Relaxed structures: amorphous Sb23Ge15Se42Te20

A learned potential made each cell by melting and quenching, and DFT then relaxed it at 0 K.

A cell of the glass, with its volume free (Ge15Sb22Se41Te20), relaxed in r2SCAN+rVV10:
98
Lattice="14.5422 0 0 0 14.5422 0 0 0 14.5422" pbc="T T T"
Se 8.154 2.212 0.187
Ge 8.181 9.147 0.436
Se 7.232 13.027 0.486
Se 11.489 3.772 0.676
Se 10.153 10.379 0.86
Sb 11.654 8.142 1.056
Sb 4.398 12.694 1.243
Ge 13.686 3.26 1.348
Se 3.051 4.378 1.408
Ge 4.696 9.944 1.56
Sb 9.882 14.388 1.901
Ge 1.308 0.345 2.017
Sb 6.52 2.197 2.236
Se 13.5 0.957 2.277
Se 6.882 9.414 2.391
Se 1.839 12.632 2.44
Se 7.331 4.649 2.594
Te 13.56 9.638 2.637
Te 10.13 7.018 3.145
Ge 1.882 3.959 3.368
Se 14.098 4.496 3.374
Sb 10.559 2.143 3.525
Sb 4.656 6.689 3.487
Se 10.73 12.482 3.469
Se 5.592 12.892 3.595
Te 3.295 9.206 3.652
Se 8.146 0.978 3.896
Se 2.251 1.585 3.919
Sb 0.069 7.811 4.574
Sb 11.056 9.105 4.814
Ge 14.234 1.451 4.983
Ge 7.186 4.84 4.979
Se 14.361 13.484 5.1
Sb 3.633 12.37 5.245
Ge 12.017 13.381 5.223
Te 2.915 5.319 5.29
Se 6.392 7.012 5.436
Se 11.336 1.064 5.82
Se 5.797 3.137 5.845
Se 8.661 9.477 5.8
Se 9.317 4.351 5.905
Se 0.675 9.927 5.989
Te 12.436 7.107 6.35
Te 4.563 0.141 6.648
Se 7.893 13.191 6.73
Te 5.055 10.365 6.936
Sb 8.029 2.291 6.982
Te 11.881 11.573 7.113
Ge 9.302 11.293 7.158
Te 0.694 1.417 7.733
Te 1.513 8.332 7.842
Se 1.689 12.385 8.007
Te 0.111 4.069 8.122
Ge 6.605 11.998 8.336
Te 9.275 7.181 8.643
Se 4.35 4.76 8.801
Sb 3.007 10.393 9.099
Sb 3.278 14.171 9.086
Sb 13.015 14.42 9.129
Se 7.729 3.55 9.228
Sb 10.156 4.569 9.292
Se 8.421 10.822 9.361
Sb 11.696 8.434 9.549
Ge 2.136 4.402 9.683
Se 11.271 1.504 9.958
Se 13.023 6.288 10.129
Se 5.369 12.834 10.137
Te 5.461 8.394 10.184
Se 0.073 10.091 10.693
Se 11.448 12.122 10.66
Ge 4.35 6.141 10.771
Se 1.975 6.446 10.939
Se 2.381 2.512 11.115
Sb 5.025 2.498 11.205
Se 0.08 14.116 11.156
Se 8.507 0.151 11.628
Ge 13.611 12.029 11.704
Se 9.593 4.742 11.855
Sb 8.658 7.294 11.861
Se 13.498 3.414 12.106
Se 10.855 8.672 12.068
Ge 5.053 9.523 12.577
Sb 11.216 2.248 12.71
Te 5.45 4.857 12.737
Sb 12.436 5.847 12.733
Te 3.378 11.535 12.655
Sb 9.869 12.705 12.712
Se 7.354 10.125 12.925
Sb 1.217 9.502 13.017
Se 4.863 0.865 13.27
Ge 7.15 0.322 13.582
Te 1.597 0.825 14.098
Sb 1.118 3.791 14.087
Te 11.894 14.224 14.054
Te 13.949 11.417 14.189
Te 0.052 6.716 14.375
Te 4.149 7.93 14.414
Se 8.673 6.876 14.515

A cell of the glass, with its volume free (Ge15Sb24Se43Te20), relaxed in r2SCAN+rVV10:
102
Lattice="14.9042 0 0 0 14.9042 0 0 0 14.9042" pbc="T T T"
Se 12.93 0.917 0.12
Ge 12.011 3.065 0.058
Sb 11.884 7.495 0.632
Te 2.372 0.506 0.691
Sb 7.377 11.315 0.73
Te 0.756 4.677 0.818
Te 7.332 13.963 1.346
Sb 8.28 6.082 1.365
Se 9.652 8.559 1.45
Sb 1.64 11.441 1.444
Se 2.203 8.895 1.503
Te 6.59 3.427 1.614
Se 6.084 7.466 1.804
Te 13.77 11.929 1.795
Se 12.449 4.22 2.076
Sb 0.733 2.227 2.185
Se 9.881 1.209 2.44
Ge 4.674 5.289 2.657
Te 13.369 7.965 3.011
Ge 11.077 2.878 3.576
Se 4.741 13.114 3.703
Se 2.742 2.823 3.757
Sb 11.614 9.93 3.926
Ge 7.465 3.724 4.024
Se 7.939 10.765 3.984
Ge 8.643 14.603 3.987
Se 2.472 6.759 4.102
Se 1.755 10.801 4.223
Ge 14.567 12.057 4.25
Sb 7.072 8.134 4.323
Se 9.666 4.589 4.527
Se 4.73 9.299 4.676
Te 0.808 14.388 4.687
Ge 1.762 4.674 4.894
Ge 5.885 11.397 4.943
Se 14.305 4.791 5.049
Se 5.981 5.334 4.977
Se 12.336 1.501 5.068
Ge 2.858 12.814 5.149
Te 7.156 1.574 5.486
Te 10.415 13.256 5.591
Se 10.626 8.354 5.767
Se 13.261 10.884 5.792
Sb 14.405 2.521 6.3
Sb 3.523 6.903 6.656
Se 2.63 4.435 7.097
Sb 9.216 10.024 7.187
Se 6.089 12.124 7.166
Te 3.931 0.763 7.334
Se 7.389 8.093 7.305
Te 1.471 8.743 7.393
Sb 8.887 2.664 7.492
Sb 3.297 12.97 7.815
Te 0.291 13.758 7.891
Sb 11.129 14.731 7.872
Se 6.783 3.854 8.447
Sb 5.374 9.394 8.468
Se 13.335 3.091 8.594
Se 8.675 0.379 8.693
Sb 14.784 5.199 9.016
Sb 12.748 8.399 8.952
Se 11.429 12.564 9.244
Sb 2.047 1.366 9.424
Se 4.375 6.988 9.441
Te 10.171 9.055 9.717
Sb 2.106 8.177 10.088
Sb 7.96 5.428 10.188
Te 3.756 3.532 10.292
Se 6.731 12.906 10.292
Sb 5.953 0.501 10.44
Se 3.075 10.595 10.386
Se 12.916 6.333 10.475
Se 14.103 10.046 10.543
Se 0.183 13.497 10.503
Se 9.755 3.584 10.569
Te 6.892 9.496 10.886
Ge 12.772 13.666 10.871
Se 11.93 0.968 11.207
Te 3.348 14.426 11.183
Sb 1.453 4.688 11.488
Ge 4.652 10.026 12.087
Se 0.754 2.354 12.387
Te 6.424 4.77 12.513
Ge 10.531 4.53 12.594
Se 9.986 6.839 12.606
Ge 6.998 12.951 12.636
Ge 13.966 9.456 12.848
Se 3.864 7.959 13.013
Se 12.492 12.758 13.026
Se 12.836 4.384 13.148
Te 6.955 0.571 13.178
Sb 3.197 2.02 13.305
Se 0.081 7.385 13.449
Se 8.783 11.594 13.435
Se 0.992 10.926 13.482
Sb 11.03 14.888 13.465
Sb 7.607 7.055 13.671
Te 4.816 11.889 13.913
Ge 1.902 8.766 14.098
Se 11.976 9.695 14.058
Se 9.684 3.159 14.365
Te 3.322 4.637 14.73

A cell of the glass, with its volume free (Ge15Sb22Se41Te20), relaxed in r2SCAN+rVV10:
98
Lattice="14.5396 0 0 0 14.5396 0 0 0 14.5396" pbc="T T T"
Se 1.542 4.625 0.312
Se 5.25 5.559 0.339
Se 0.924 14.381 0.496
Se 8.791 11.386 0.622
Se 8.935 0.954 1.045
Se 5.469 9.392 1.043
Se 10.144 6.8 1.071
Te 13.759 7.917 1.175
Ge 0.404 10.265 1.203
Se 11.635 3.349 1.448
Se 13.249 11.91 1.375
Sb 4.033 11.953 1.833
Sb 3.478 7.789 1.923
Sb 7.603 7.006 2.064
Sb 7.75 13.345 2.087
Se 3.751 0.082 2.287
Ge 2.314 4.066 2.533
Sb 11.507 10.233 2.458
Ge 10.315 4.999 2.553
Se 4.577 3.431 2.949
Se 7.996 4.445 2.944
Te 0.898 1.985 3.225
Te 1.949 9.952 3.31
Sb 11.639 14.467 3.358
Se 5.906 11.336 3.61
Se 8.775 8.55 3.734
Se 1.749 5.98 3.831
Se 10.25 12.254 3.761
Se 5.144 7.42 3.889
Te 13.273 3.421 4.303
Sb 3.957 1.326 4.527
Se 12.927 9.539 4.492
Se 6.533 0.554 4.791
Te 13.918 13.682 4.839
Te 11.036 5.665 4.975
Ge 5.678 12.939 5.385
Sb 3.841 5.695 5.463
Se 3.271 12.857 5.629
Te 10.399 1.112 5.675
Sb 8.694 4.377 5.865
Sb 7.379 8.673 5.946
Sb 12.434 11.453 6.203
Sb 13.19 1.507 6.645
Se 6.96 6.154 6.657
Se 2.66 7.607 6.791
Te 9.953 8.96 6.997
Se 0.234 10.873 7.134
Te 1.133 3.796 7.269
Ge 4.607 10.147 7.414
Te 6.844 11.901 7.423
Ge 9.839 13.668 7.667
Te 13.423 7.24 7.91
Ge 3.112 13.37 7.969
Se 4.816 0.473 8.185
Se 1.203 0.166 8.268
Se 5.015 3.771 8.276
Te 9.76 5.008 8.56
Se 8.573 1.021 8.785
Sb 2.901 2.223 9.03
Te 11.852 3.27 8.985
Se 5.651 8.553 9.042
Te 12.215 14.254 9.015
Sb 3.23 7.561 9.348
Sb 14.356 12.224 9.338
Sb 14.233 4.975 9.353
Sb 8.804 9.656 9.442
Te 3.15 11.313 9.476
Te 11.672 10.972 9.725
Ge 4.514 5.282 9.99
Ge 12.463 8.495 9.976
Sb 6.78 14.282 10.152
Te 10.041 7.451 10.86
Se 6.58 5.795 11.036
Sb 7.919 3.447 11.179
Se 3.043 4.14 11.608
Se 14.148 8.401 11.699
Se 6.076 1.676 11.766
Se 6.437 10.335 11.865
Se 8.848 13.19 11.88
Se 2.864 13.894 11.954
Se 0.116 2.14 12.159
Se 10.82 1.816 12.285
Se 13.468 13.014 12.287
Te 12.548 5.255 12.577
Se 3.379 7.801 12.696
Te 10.368 9.172 13.057
Ge 1.088 12.894 13.172
Ge 7.382 11.909 13.294
Sb 2.292 1.527 13.398
Ge 12.58 7.756 13.384
Sb 5.925 7.958 13.375
Se 8.472 4.519 13.521
Ge 3.358 5.525 13.525
Ge 13.339 0.657 13.634
Ge 10.706 3.758 13.756
Se 1.822 10.726 13.856
Sb 10.375 14.267 13.88
Te 5.745 13.578 14.499

A cell of the glass, with its volume free (Ge15Sb24Se43Te20), relaxed in r2SCAN+rVV10:
102
Lattice="14.8708 0 0 0 14.8708 0 0 0 14.8708" pbc="T T T"
Sb 3.86 0.551 0.05
Te 11.702 2.656 0.221
Te 0.396 0.418 0.345
Sb 10.015 4.982 0.301
Sb 13.822 6.408 0.523
Se 4.749 12.575 0.789
Se 9.787 10.705 1.057
Se 14.843 9.548 1.275
Se 7.828 7.464 1.432
Se 4.061 9.224 1.527
Te 8.112 3.381 1.592
Ge 1.88 8.236 1.58
Te 0.532 4.312 1.792
Se 12.05 13.875 1.949
Se 4.889 5.342 2.208
Te 11.497 6.188 2.404
Ge 10.158 12.558 2.52
Te 8.064 14.135 2.583
Ge 7.285 5.547 2.687
Te 3.058 1.717 2.972
Ge 12.785 3.744 3.147
Sb 13.181 10.645 3.111
Sb 9.245 9.193 3.194
Sb 4.523 7.669 3.588
Se 1.967 7.243 3.743
Se 6.879 10.128 3.728
Ge 13.028 14.046 4.132
Te 10.323 2.608 4.321
Sb 4.167 3.764 4.329
Se 14.688 12.37 4.311
Se 14.083 1.282 4.403
Se 6.403 2.324 4.521
Se 10.507 11.389 4.577
Se 13.537 8.562 4.655
Te 4.656 13.128 4.769
Sb 7.367 12.374 4.98
Se 14.39 4.756 5.068
Te 7.636 6.074 5.202
Se 11.476 14.098 5.918
Sb 12.232 1.711 6.233
Sb 8.166 3.444 6.203
Se 2.2 2.044 6.632
Se 1.843 11.013 6.59
Sb 5.231 0.702 6.68
Se 11.03 5.301 6.811
Se 7.852 0.158 6.881
Ge 12.866 9.039 6.852
Ge 13.39 5.252 7.091
Ge 4.19 11.788 7.196
Te 4.501 7.629 7.341
Te 10.244 8.99 7.375
Se 13.048 11.251 7.665
Te 7.159 11.321 7.869
Se 14.848 14.255 7.973
Se 13.932 7.372 8.195
Ge 0.437 11.924 8.21
Ge 2.044 0.44 8.405
Te 5.668 3.207 8.401
Sb 1.737 3.831 8.584
Sb 2.257 8.72 8.684
Se 3.949 13.904 8.706
Se 14.019 3.705 8.798
Se 8.068 6.097 8.817
Ge 8.087 13.61 8.826
Sb 10.627 6.637 8.993
Se 10.402 12.892 9.006
Se 9.756 2.664 9.351
Sb 6.047 9.001 9.448
Ge 7.503 2.437 10.048
Sb 9.79 10.57 9.954
Se 3.878 10.234 10.085
Se 2.016 1.886 10.29
Se 0.875 11.418 10.453
Te 1.871 6.587 10.692
Sb 12.885 10.524 10.985
Te 7.175 14.861 10.994
Se 5.28 6.752 11.149
Ge 7.55 5.963 11.156
Se 12.272 0.659 11.484
Se 11.621 4.718 11.743
Te 7.036 11.119 11.745
Sb 10.414 2.397 11.964
Se 7.316 3.77 12.084
Sb 10.592 13.672 12.271
Se 9.004 7.435 12.358
Se 3.409 14.312 12.395
Te 13.217 8.092 12.472
Sb 1.161 8.557 12.547
Se 0.043 3.527 12.59
Sb 0.595 13.908 12.677
Te 12.78 12.145 13.333
Sb 3.801 11.891 13.37
Te 5.009 7.704 13.542
Ge 13.026 4.417 13.675
Sb 7.486 9.128 13.66
Se 3.408 2.987 13.927
Se 1.226 11.834 14.069
Se 6.394 0.95 14.328
Ge 1.143 2.812 14.545
Se 1.754 6.769 14.466
Se 9.808 14.664 14.495
Sb 7.307 13.415 14.747

A cell of the glass, with its volume free (Ge15Sb22Se41Te20), relaxed in r2SCAN+rVV10:
98
Lattice="14.5997 0 0 0 14.5997 0 0 0 14.5997" pbc="T T T"
Se 9.001 9.17 0.15
Se 0.167 11.434 0.232
Ge 11.117 8.109 0.262
Sb 3.74 2.119 0.486
Se 0.603 3.552 0.638
Ge 9.463 13.275 0.624
Te 1.229 7.705 0.975
Se 11.3 11.885 1.002
Se 13.145 14.501 1.197
Te 9.695 1.196 1.333
Te 8.262 5.556 1.34
Se 2.387 0.112 1.51
Ge 0.352 1.379 1.538
Se 7.574 12.518 1.809
Sb 6.949 0.438 2.245
Te 12.513 8.028 2.46
Se 4.188 6.934 3.048
Te 3.249 11.029 2.987
Ge 0.621 10.115 3.063
Se 4.688 3.277 3.438
Se 11.391 4.17 3.366
Ge 8.403 7.027 3.511
Se 7.014 8.969 3.456
Se 14.43 1.628 3.839
Sb 10.744 0.949 4.061
Sb 13.947 4.135 4.084
Ge 10.655 7.956 4.273
Te 13.83 12.184 4.332
Ge 5.075 5.357 4.585
Sb 2.406 13.187 4.585
Se 8.635 2.313 4.755
Se 10.297 10.248 4.774
Se 9.441 13.364 4.752
Se 4.981 14.215 4.756
Se 7.478 5.442 5.005
Te 0.943 8.094 5.055
Sb 3.75 8.521 5.114
Ge 4.48 1.865 5.358
Ge 8.069 9.714 5.445
Sb 10.927 4.541 5.919
Se 11.884 7.012 6.055
Se 2.282 2.161 6.194
Se 6.821 11.511 6.294
Sb 7.954 0.361 6.368
Se 13.217 3.479 6.485
Te 3.967 6.02 6.793
Se 2.378 11.715 6.814
Ge 0.028 11.988 6.783
Se 5.928 2.606 7.036
Se 8.176 7.959 7.052
Sb 10.872 12.554 7.487
Se 14.068 14.203 7.476
Te 10.482 0.776 7.768
Sb 1.034 8.646 7.964
Se 13.534 10.185 7.966
Ge 8.36 11.687 8.166
Sb 3.331 2.659 8.523
Se 0.044 6.304 8.496
Ge 7.892 9.378 8.958
Se 11.272 4.629 9.236
Te 3.496 14.547 9.247
Se 5.511 8.933 9.291
Se 0.726 2.728 9.466
Te 4.343 11.158 9.564
Te 7.34 13.574 9.565
Sb 0.697 0.132 9.766
Sb 8.127 3.406 9.853
Te 6.54 5.792 10.149
Sb 12.603 6.745 10.078
Se 11.236 12.301 10.16
Te 9.427 8.246 10.727
Sb 9.961 14.482 10.749
Se 6.37 1.808 10.831
Te 0.5 11.734 10.968
Ge 11.598 3.505 11.341
Sb 4.7 3.79 11.376
Te 1.517 9.211 11.44
Te 12.703 1.236 11.747
Te 2.154 5.748 11.973
Sb 5.424 12.43 11.952
Se 9.375 3.104 12.122
Se 6.905 10.3 12.139
Se 12.981 5.264 12.311
Sb 0.742 3.195 12.488
Sb 9.462 10.624 12.533
Se 3.006 1.655 12.593
Sb 7.153 6.572 13.025
Se 12.491 8.899 13.042
Se 8.647 13.465 13.02
Sb 1.697 12.989 13.254
Se 5.848 4.329 13.693
Te 4.905 8.166 13.681
Ge 0.199 9.205 13.724
Se 3.698 11.52 13.778
Ge 12.808 12.931 13.898
Te 10.59 5.601 14.339
Se 5.805 0.638 14.517
Sb 3.348 5.987 14.515

A cell of the glass, with its volume free (Ge15Sb24Se43Te20), relaxed in r2SCAN+rVV10:
102
Lattice="14.7974 0 0 0 14.7974 0 0 0 14.7974" pbc="T T T"
Ge 14.228 11.574 0.177
Sb 7.263 12.124 0.242
Te 1.863 12.456 0.407
Sb 3.502 6.516 0.47
Sb 12.859 8.503 0.621
Se 2.846 4.038 0.746
Se 6.789 8.697 0.786
Se 13.945 4.667 0.902
Se 10.462 4.754 0.978
Se 7.601 14.637 1.032
Te 12.065 0.387 1.133
Ge 9.027 9.151 1.529
Se 6.703 3.013 1.823
Se 1.483 7.428 2.016
Te 5.156 11.788 2.144
Se 13.366 10.527 2.156
Se 0.833 1.715 2.339
Sb 8.219 5.22 2.293
Se 9.182 11.452 2.301
Ge 12.263 4.851 2.54
Sb 5.088 14.638 2.541
Sb 1.124 4.571 2.591
Se 9.599 7.73 3.301
Te 13.11 13.757 3.927
Te 12.329 7.135 4.012
Ge 13.96 1.402 4.081
Se 12.163 3.018 4.149
Te 9.209 0.053 4.231
Ge 6.123 2.758 4.158
Se 6.365 9.085 4.156
Te 2.115 10.788 4.178
Sb 7.288 11.482 4.238
Ge 2.297 1.417 4.308
Ge 1.811 8.216 4.326
Se 3.133 14.049 4.435
Se 3.743 3.22 4.544
Se 9.081 4.335 4.578
Se 3.789 6.958 4.854
Sb 6.501 0.183 5.037
Te 6.776 5.15 5.42
Te 14.753 6.875 5.554
Sb 0.256 12.378 5.743
Se 0.611 1.79 5.947
Sb 7.855 7.965 5.984
Se 13.028 10.833 6.01
Te 9.441 10.829 6.299
Sb 10.222 13.712 6.603
Se 5.285 11.625 6.939
Ge 4.028 7.24 7.213
Sb 10.843 5.05 7.347
Se 10.582 2.283 7.618
Te 13.61 4.548 7.9
Se 11.313 7.964 7.933
Ge 7.491 11.708 7.883
Se 6.11 8.063 7.994
Se 2.392 8.765 7.953
Se 8.036 14.027 7.985
Se 3.625 5.089 8.183
Sb 13.608 9.356 8.192
Sb 3.523 14.38 8.17
Te 6.634 2.647 8.624
Se 13.914 0.413 8.681
Te 1.615 12.273 8.725
Ge 12.584 2.315 9.005
Sb 3.92 10.567 9.127
Se 9.425 5.267 9.636
Se 2.544 1.458 9.73
Sb 5.788 5.117 9.693
Ge 10.349 9.011 9.987
Te 12.117 10.964 10.05
Te 7.997 10.353 10.1
Se 4.976 13.533 10.112
Sb 9.293 2.465 10.227
Se 10.599 14.513 10.326
Ge 12.995 13.764 10.442
Sb 13.285 5.63 10.619
Se 14.666 7.764 10.635
Sb 4.833 1.498 10.934
Sb 2.231 6.188 11.093
Se 11.964 2.819 11.211
Te 0.548 4.005 11.541
Se 2.068 10.514 11.636
Sb 10.359 6.756 11.669
Te 4.352 4.247 12.035
Se 7.63 13.91 12.2
Se 4.931 8.07 12.309
Sb 2.814 13.044 12.455
Se 14.12 14.571 12.478
Se 8.001 6.421 12.643
Ge 9.948 14.433 12.614
Te 7.667 3.03 12.897
Sb 7.27 8.883 12.983
Se 5.075 11.771 13.067
Se 13.972 9.772 13.44
Se 10.861 12.423 13.424
Se 1.69 7.188 13.525
Ge 6.74 0.737 13.735
Sb 3.382 9.709 13.711
Te 4.148 0.769 13.824
Te 10.399 1.763 14.105
Ge 12.883 13.469 14.186
Se 10.435 9.101 14.422
